Relaxed structures: Pm-3m PrHg(100) on Fm-3m RbF(100)

1 cell of PrHg(100) on 1 of RbF(100), with [001] along [011]; the film is strained by +3.3% and +3.3% in the plane and −6.9% along its normal. The learned potential PET-MAD placed the film on the substrate, for up to three pairs of terminations. DFT then relaxed up to 6 Å on each side of the interface, with the rest of the substrate held and the rest of the film rigid, and the same atoms of each slab alone.

The interface (7 F, 4 Hg, 4 Pr and 7 Rb atoms), relaxed in r2SCAN+rVV10:
22
Lattice="3.9514 0 0 0 3.9514 0 0 0 46.08" pbc="T T F"
Rb 0 0.001 6.835
F 1.975 1.975 6.889
F 0.001 0.005 9.61
Rb 1.985 1.984 9.64
Rb 0 0 12.435
F 1.976 1.976 12.435
F 0 0 15.229
Rb 1.976 1.976 15.229
Rb 0 0 18.023
F 1.976 1.976 18.023
F 3.922 0 20.803
Rb 1.946 1.976 20.833
Rb 3.886 3.943 23.614
F 1.907 1.966 23.923
Pr 1.896 1.959 26.466
Hg 3.87 3.935 27.985
Pr 1.788 1.897 30.149
Hg 3.745 3.861 32.028
Pr 1.769 1.885 33.808
Hg 3.752 3.863 35.688
Pr 1.772 1.874 37.586
Hg 3.749 3.848 39.268

The strained slab of Pm-3m PrHg(100) alone (4 Hg and 4 Pr atoms), relaxed in r2SCAN+rVV10:
8
Lattice="3.9514 0 0 0 3.9514 0 0 0 25.92" pbc="T T F"
Pr 1.74 1.859 6.652
Hg 3.715 3.834 8.082
Pr 1.736 1.866 10.255
Hg 3.708 3.846 12.083
Pr 1.733 1.87 13.863
Hg 3.715 3.848 15.743
Pr 1.736 1.859 17.641
Hg 3.713 3.833 19.323

The interface (7 F, 4 Hg, 4 Pr and 7 Rb atoms), relaxed in r2SCAN+rVV10:
22
Lattice="3.9514 0 0 0 3.9514 0 0 0 46.08" pbc="T T F"
Rb 0 0.001 6.835
F 1.975 1.975 6.888
F 0.001 0.005 9.61
Rb 1.985 1.984 9.64
Rb 0 0 12.435
F 1.976 1.976 12.435
F 0 0 15.229
Rb 1.976 1.976 15.229
Rb 0 0 18.023
F 1.976 1.976 18.023
F 3.929 0.036 20.84
Rb 1.953 2.013 20.822
Rb 3.921 0.057 23.625
F 1.944 2.033 23.62
Hg 1.933 2.046 26.382
Pr 3.907 0.07 28.125
Hg 1.924 2.062 30.078
Pr 3.896 0.09 31.916
Hg 1.921 2.066 33.696
Pr 3.898 0.085 35.523
Hg 1.931 2.058 37.59
Pr 3.91 0.078 39.176

The strained slab of Pm-3m PrHg(100) alone (4 Hg and 4 Pr atoms), relaxed in r2SCAN+rVV10:
8
Lattice="3.9514 0 0 0 3.9514 0 0 0 25.92" pbc="T T F"
Hg 1.918 2.063 6.594
Pr 3.893 0.087 8.218
Hg 1.916 2.071 10.196
Pr 3.888 0.097 12.072
Hg 1.912 2.073 13.853
Pr 3.889 0.092 15.679
Hg 1.922 2.065 17.747
Pr 3.902 0.085 19.333
